Relaxed crystal structures

CoRh2 (P-62m), relaxed in r2SCAN:
{"group": "P-62m", "cell": {"a": 4.614, "c": 4.267}, "sites": [["Co", "2d", "1/3", "2/3", 0.5], ["Rh", "1b", 0, 0, 0.5], ["Rh", "3f", 0.3415, 0, 0]]}

CoRh2 (P-6m2), relaxed in r2SCAN:
{"group": "P-6m2", "cell": {"a": 2.664, "c": 12.692}, "sites": [["Co", "2g", 0, 0, 0.1642], ["Rh", "1c", "1/3", "2/3", 0], ["Rh", "2h", "1/3", "2/3", 0.3243], ["Rh", "1b", 0, 0, 0.5]]}

CoPd2 (P-3m1), relaxed in r2SCAN:
{"group": "P-3m1", "cell": {"a": 2.706, "c": 6.561}, "sites": [["Co", "1a", 0, 0, 0], ["Pd", "2d", "1/3", "2/3", 0.3194]]}

CoPd2 (I4/mmm), relaxed in r2SCAN:
{"group": "I4/mmm", "cell": {"a": 2.705, "c": 11.317}, "sites": [["Co", "2a", 0, 0, 0], ["Pd", "4e", 0, 0, 0.3421]]}
